Relaxed structures: P6422 TaSi2(0001) on C2/m NbAs2(001)

4 cells of TaSi2(0001) on 5 of NbAs2(001), with [2-1-10] along [100]; the film is strained by +3.1% and −1.8% in the plane and −0.1% along its normal. The learned potential PET-MAD placed the film on the substrate, for up to three pairs of terminations. DFT then relaxed up to 6 Å on each side of the interface, with the rest of the substrate held and the rest of the film rigid, and the same atoms of each slab alone.

The interface (40 As, 20 Nb, 48 Si and 24 Ta atoms), relaxed in r2SCAN+rVV10:
132
Lattice="0 9.3619 0 -8.5113 4.6809 0 0 0 38.4" pbc="T T F"
As -6.808 5.404 6.748
As -3.403 5.404 6.748
As -8.51 10.085 6.748
As -5.106 10.085 6.748
As -1.701 10.085 6.748
As -3.403 2.425 7.206
As -8.51 7.106 7.206
As -5.106 7.106 7.206
As -1.701 7.106 7.206
As -6.808 11.787 7.206
Nb -1.703 1.637 9.229
Nb -6.81 6.318 9.229
Nb -3.406 6.318 9.229
Nb -0.001 6.318 9.229
Nb -5.108 10.999 9.229
As -5.105 4.31 9.742
As -1.7 4.31 9.742
As -6.807 8.991 9.742
As -3.402 8.991 9.742
As -8.509 13.672 9.742
As -3.407 2.135 11.301
As -0.003 2.135 11.301
As -5.11 6.816 11.301
As -1.705 6.815 11.301
As -6.812 11.496 11.301
Nb -6.809 4.796 11.859
Nb -3.405 4.796 11.859
Nb 0 4.796 11.859
Nb -5.107 9.477 11.859
Nb -1.702 9.477 11.859
As -5.107 3.963 13.731
As -1.702 3.963 13.731
As -6.809 8.644 13.731
As -3.405 8.644 13.731
As 0 8.644 13.731
As -1.682 1.533 14.125
As -6.815 6.2 14.142
As -3.416 6.213 14.131
As -0.013 6.227 14.092
As -5.098 10.908 14.095
Nb -6.818 10.067 15.93
Nb -5.106 5.381 16.039
Nb -1.689 5.375 15.98
Nb -3.403 10.057 15.966
Nb -0.005 0.699 16.062
As -3.352 3.364 16.549
As -8.441 8.05 16.528
As -1.73 8.043 16.543
As -5.182 8.05 16.51
As -6.823 12.746 16.586
As -5.123 10.66 17.927
As -8.506 10.649 17.957
As -1.782 1.117 18.232
As -3.328 5.803 18.208
As -6.818 5.876 18.312
Nb -3.553 8.481 18.507
Nb -5.078 3.817 18.596
Nb -1.542 3.79 18.575
Nb -6.814 8.812 18.639
Nb -0.056 8.485 18.656
Si -5.183 9.463 20.64
Si -4.057 2.462 20.727
Si -1.213 7.16 20.656
Si -8.381 9.419 20.678
Ta -6.783 11.785 20.749
Si -1.232 2.54 20.838
Ta -2.669 4.857 20.841
Si -4.006 7.168 20.773
Ta -2.487 9.547 20.822
Si -8.079 4.845 20.881
Si -5.406 4.891 20.88
Ta -6.776 7.157 20.872
Si -1.888 8.261 22.947
Ta -0.446 1.325 23.009
Si -1.93 3.612 22.991
Si -6.167 5.961 23.035
Ta -0.432 6.003 22.964
Si -3.217 6.064 23.006
Ta -4.7 8.343 23.036
Si -7.492 8.415 22.959
Si -6.156 10.627 22.957
Si -3.232 10.733 22.987
Si -7.466 13.032 22.961
Ta -4.69 3.643 23.055
Ta -0.436 3.654 25.14
Ta -0.436 8.332 25.144
Si -7.481 10.627 25.139
Si -1.913 1.355 25.158
Si -3.223 3.597 25.177
Si -6.173 3.711 25.17
Si -7.492 5.945 25.174
Ta -4.686 5.995 25.166
Si -1.889 6.039 25.154
Si -3.211 8.279 25.154
Si -6.172 8.386 25.162
Ta -4.699 10.671 25.155
Si -1.209 2.482 27.349
Si -5.465 4.822 27.349
Si -1.209 7.163 27.349
Si -5.465 9.503 27.349
Si -3.919 2.483 27.351
Si -8.175 4.823 27.351
Ta -2.564 4.822 27.353
Ta -6.82 7.162 27.353
Si -3.919 7.163 27.351
Si -8.175 9.504 27.351
Ta -2.564 9.503 27.353
Ta -6.82 11.843 27.353
Ta -0.436 1.312 29.547
Si -1.896 3.604 29.507
Ta -4.692 3.653 29.547
Si -6.151 5.944 29.507
Si -3.228 6.042 29.51
Ta -0.436 5.993 29.547
Ta -4.692 8.334 29.547
Si -1.896 8.284 29.507
Si -7.484 8.382 29.51
Si -6.151 10.625 29.507
Si -3.228 10.723 29.51
Si -7.484 13.063 29.51
Ta -0.433 3.654 31.574
Ta -4.689 5.995 31.574
Ta -0.433 8.335 31.574
Ta -4.689 10.676 31.574
Si -1.953 1.303 31.718
Si -6.209 3.644 31.718
Si -3.173 3.672 31.712
Si -7.429 6.012 31.712
Si -1.953 5.984 31.718
Si -6.209 8.325 31.718
Si -3.173 8.353 31.712
Si -7.429 10.693 31.712

The strained slab of P6422 TaSi2(0001) alone (48 Si and 24 Ta atoms), relaxed in r2SCAN+rVV10:
72
Lattice="0 9.3619 0 -8.5113 4.6809 0 0 0 24" pbc="T T F"
Si -0.12 4.899 6.325
Si -5.032 9.414 6.323
Si -0.94 2.386 6.365
Si -4.215 2.568 6.365
Si -8.149 4.796 6.47
Si -5.517 4.839 6.47
Si -4.088 7.087 6.478
Si -1.064 7.228 6.478
Ta -2.748 4.795 6.603
Ta -6.785 7.273 6.623
Ta -2.405 9.521 6.603
Ta -6.88 11.724 6.623
Si -1.918 3.582 8.664
Si -6.184 5.942 8.709
Si -3.241 6.052 8.723
Si -1.91 8.265 8.723
Si -7.493 8.411 8.711
Si -6.169 10.588 8.712
Si -3.232 10.735 8.664
Si -7.479 13.056 8.709
Ta -0.43 1.315 8.762
Ta -4.721 3.641 8.762
Ta -0.465 5.98 8.766
Ta -4.686 8.338 8.766
Si -1.926 1.355 10.881
Si -3.225 3.6 10.881
Ta -0.453 3.649 10.888
Si -6.176 3.696 10.899
Si -7.487 5.939 10.899
Ta -4.706 5.989 10.894
Si -1.922 6.034 10.899
Si -3.229 8.282 10.898
Ta -0.445 8.328 10.894
Si -6.177 8.374 10.89
Si -7.485 10.623 10.89
Ta -4.697 10.668 10.888
Si -3.93 2.478 13.084
Si -1.221 2.478 13.082
Si -8.186 4.819 13.084
Si -5.476 4.818 13.082
Ta -2.576 4.817 13.086
Ta -6.832 7.158 13.086
Si -3.93 7.159 13.084
Si -1.221 7.159 13.082
Si -8.186 9.5 13.084
Si -5.476 9.499 13.082
Ta -2.576 9.498 13.086
Ta -6.832 11.839 13.086
Si -1.907 3.599 15.241
Si -6.163 5.94 15.241
Si -3.24 6.037 15.243
Si -1.907 8.28 15.241
Si -7.496 8.378 15.243
Si -6.163 10.621 15.241
Si -3.24 10.718 15.243
Si -7.496 13.059 15.243
Ta -0.448 1.308 15.28
Ta -4.703 3.648 15.28
Ta -0.448 5.989 15.28
Ta -4.703 8.329 15.28
Ta -0.445 3.65 17.308
Ta -4.701 5.99 17.308
Ta -0.445 8.331 17.308
Ta -4.701 10.671 17.308
Si -3.185 3.667 17.445
Si -7.44 6.008 17.445
Si -3.185 8.348 17.445
Si -7.44 10.689 17.445
Si -1.965 1.299 17.452
Si -6.22 3.639 17.452
Si -1.965 5.98 17.452
Si -6.22 8.32 17.452

The interface (40 As, 20 Nb, 48 Si and 24 Ta atoms), relaxed in r2SCAN+rVV10:
132
Lattice="0 9.3619 0 -8.5113 4.6809 0 0 0 40.32" pbc="T T F"
As -3.404 3.138 7.375
As 0.001 3.138 7.375
As -5.106 7.819 7.375
As -1.702 7.819 7.375
As -6.808 12.5 7.375
Nb -1.701 1.639 8.766
Nb -6.808 6.32 8.766
Nb -3.404 6.32 8.766
Nb -8.51 11.001 8.766
Nb -5.106 11.001 8.766
As -5.103 4.295 9.32
As -1.699 4.295 9.32
As -6.806 8.976 9.32
As -3.401 8.976 9.32
As -8.508 13.657 9.32
As -3.404 2.13 10.864
As 0 2.13 10.864
As -5.107 6.811 10.864
As -1.702 6.811 10.864
As -6.809 11.492 10.864
Nb -6.808 4.801 11.457
Nb -3.404 4.801 11.457
Nb -8.51 9.482 11.457
Nb -5.106 9.482 11.457
Nb -1.701 9.482 11.457
As -5.107 3.963 13.321
As -1.702 3.963 13.321
As -6.809 8.644 13.321
As -3.405 8.644 13.321
As 0 8.644 13.321
As -1.702 1.551 13.709
As -6.809 6.232 13.709
As -3.405 6.232 13.709
As 0 6.232 13.709
As -5.107 10.912 13.709
Nb -0.01 0.699 15.597
Nb -5.106 5.39 15.61
Nb -1.693 5.381 15.58
Nb -6.801 10.088 15.581
Nb -3.394 10.091 15.585
As -5.085 8.067 16.057
As -0.026 3.376 16.177
As -1.674 8.065 16.215
As -3.406 3.395 16.251
As -6.815 12.752 16.26
As -3.4 5.958 17.641
As -0.003 6.016 17.629
As -1.692 1.328 17.664
As -6.824 5.924 17.71
As -5.12 10.656 17.653
Nb -6.76 8.594 18.08
Nb -3.481 8.649 18.138
Nb -5.098 3.977 18.28
Nb -1.664 4.036 18.273
Nb -0.043 8.66 18.325
As -5.125 7.282 19.636
As -1.939 8.097 20.057
As -8.126 8.72 20.134
As -3.256 3.237 20.176
As -7.001 12.466 20.35
Si -7.86 6.742 21.84
Si -2.376 6.679 21.94
Si -3.616 9.285 21.974
Si -2.257 2.003 22.059
Ta -1.054 4.439 22.115
Si -6.334 4.62 22.057
Si -3.779 4.615 22.086
Si -6.348 9.195 22.06
Ta -0.766 9.205 22.103
Si -8.287 11.386 22.122
Ta -5.032 11.52 22.069
Ta -5.133 6.867 22.155
Si -0.186 3.236 24.183
Si -5.786 3.346 24.208
Ta -2.995 3.3 24.247
Ta -2.989 8.005 24.224
Si -4.446 10.268 24.234
Si -1.496 1.022 24.273
Si -4.473 5.622 24.31
Ta -7.239 5.658 24.277
Si -1.523 5.716 24.278
Si -0.208 7.96 24.253
Si -5.779 8.075 24.277
Ta -7.264 10.34 24.273
Si -0.195 1.032 26.42
Si -1.525 3.275 26.4
Si -4.454 3.369 26.409
Si -5.789 5.612 26.432
Ta -2.988 5.662 26.432
Si -0.207 5.711 26.42
Ta -7.258 8.012 26.409
Si -1.537 7.954 26.412
Si -4.441 8.055 26.41
Si -5.77 10.295 26.41
Ta -2.988 10.342 26.419
Ta -7.239 12.68 26.399
Si -2.216 2.154 28.607
Si -6.472 4.494 28.607
Si -3.762 4.494 28.605
Ta -0.861 4.493 28.609
Si -8.018 6.834 28.605
Ta -5.117 6.833 28.609
Si -2.216 6.835 28.607
Si -6.472 9.175 28.607
Si -3.762 9.175 28.605
Ta -0.861 9.174 28.609
Si -8.018 11.515 28.605
Ta -5.117 11.514 28.609
Si -1.526 1.032 30.765
Ta -2.989 3.324 30.802
Si -0.193 3.275 30.763
Si -5.781 3.372 30.765
Si -4.449 5.615 30.763
Ta -7.244 5.664 30.802
Si -1.526 5.713 30.765
Ta -2.989 8.004 30.802
Si -0.193 7.956 30.763
Si -5.781 8.053 30.765
Ta -7.244 10.345 30.802
Si -4.449 10.296 30.763
Ta -2.986 5.666 32.83
Ta -7.242 8.006 32.83
Ta -2.986 10.347 32.83
Ta -7.242 12.687 32.83
Si -0.25 0.974 32.974
Si -4.506 3.315 32.974
Si -1.47 3.343 32.968
Si -5.726 5.683 32.968
Si -0.25 5.655 32.974
Si -4.506 7.996 32.974
Si -1.47 8.024 32.968
Si -5.726 10.364 32.968
